Relaxed crystal structures

Ti(CO3)2 (P63/mmc), relaxed in r2SCAN+rVV10:
{"group": "P6_3/mmc", "cell": {"a": 4.794, "c": 11.097}, "sites": [["Ti", "2c", "1/3", "2/3", 0.25], ["C", "4f", "1/3", "2/3", 0.6358], ["O", "12k", 0.4871, 0.9742, 0.6356]]}

Ti(CO3)2 (P21/c), relaxed in r2SCAN+rVV10:
{"group": "P2_1/n", "cell": {"a": 4.701, "b": 5.025, "c": 8.064, "beta": 90.03}, "sites": [["Ti", "2a", 0, 0, 0], ["C", "4e", 0.4999, 0.2507, 0.1611], ["O", "4e", 0.3302, 0.223, 0.0377], ["O", "4e", 0.7681, 0.2332, 0.1405], ["O", "4e", 0.3976, 0.2982, 0.3047]]}

Ti(CO3)2 (P21/c), relaxed in r2SCAN+rVV10:
{"group": "P2_1/a", "cell": {"a": 9.355, "b": 5.009, "c": 8.14, "beta": 90}, "sites": [["Ti", "4e", 0.1252, -0.0011, 0.2497], ["C", "4e", 0.1258, 0.2416, 0.9174], ["C", "4e", 0.3756, 0.2545, 0.4187], ["O", "4e", 0.0429, 0.2233, 0.7935], ["O", "4e", 0.2593, 0.2826, 0.8972], ["O", "4e", 0.0757, 0.2207, 0.0634], ["O", "4e", 0.2931, 0.2114, 0.2967], ["O", "4e", 0.51, 0.2828, 0.3937], ["O", "4e", 0.3249, 0.2682, 0.5639]]}

Ti(CO3)2 (I-42d), relaxed in r2SCAN+rVV10:
{"group": "I-42d", "cell": {"a": 5.503, "c": 14.113}, "sites": [["Ti", "4a", 0, 0, 0], ["C", "8d", 0.1938, 0.25, 0.125], ["O", "8d", -0.0409, 0.25, 0.125], ["O", "16e", 0.2977, 0.1445, 0.0557]]}

Ti(CO3)2 (P-1), relaxed in r2SCAN+rVV10:
{"group": "P-1", "cell": {"a": 4.769, "b": 7.034, "c": 22.462, "alpha": 80.13, "beta": 90.06, "gamma": 83.78}, "sites": [["Ti", "2i", 0.2545, -0.0287, 0.0498], ["Ti", "2i", 0.5895, 0.3062, 0.0496], ["Ti", "2i", 0.9207, 0.6398, 0.0491], ["O", "2i", 0.584, 0.8204, 0.0228], ["O", "2i", 0.9195, 0.1542, 0.0227], ["O", "2i", 0.2527, 0.4876, 0.0228], ["O", "2i", 0.4255, 0.114, 0.0959], ["O", "2i", 0.7605, 0.4471, 0.0965], ["O", "2i", 0.087, 0.7809, 0.0964], ["C", "2i", 0.214, 0.1725, 0.2059], ["O", "2i", 0.3953, 0.2686, 0.2085], ["O", "2i", 0.0321, 1.0771, 0.2027], ["C", "2i", 0.7277, 0.6512, 0.2109], ["O", "2i", 0.5317, 0.7627, 0.1961], ["O", "2i", 0.9241, 0.5402, 0.2252], ["C", "2i", 0.7208, 0.0838, 0.3232], ["O", "2i", 0.9028, 0.179, 0.326], ["O", "2i", 0.5387, 0.9882, 0.3204], ["C", "2i", 0.2445, 0.6086, 0.3276], ["O", "2i", 0.0476, 0.7163, 0.3328], ["O", "2i", 0.4418, 0.5008, 0.3225], ["C", "2i", 0.2469, 0.0247, 0.4413], ["O", "2i", 0.4303, 0.1217, 0.4389], ["O", "2i", 0.0642, 0.9275, 0.4436], ["C", "2i", 0.7519, 0.5276, 0.4423], ["O", "2i", 0.5546, 0.6403, 0.4418], ["O", "2i", 0.9489, 0.4148, 0.443]]}

Ti(CO3)2 (P21/c), relaxed in r2SCAN+rVV10:
{"group": "P2_1/n", "cell": {"a": 4.71, "b": 7.719, "c": 5.595, "beta": 107.29}, "sites": [["Ti", "2a", 0, 0, 0], ["C", "4e", 0.6007, 0.1375, 0.2772], ["O", "4e", 0.4064, 0.0162, 0.2138], ["O", "4e", 0.8617, 0.1173, 0.2613], ["O", "4e", 0.53, 0.2791, 0.3625]]}
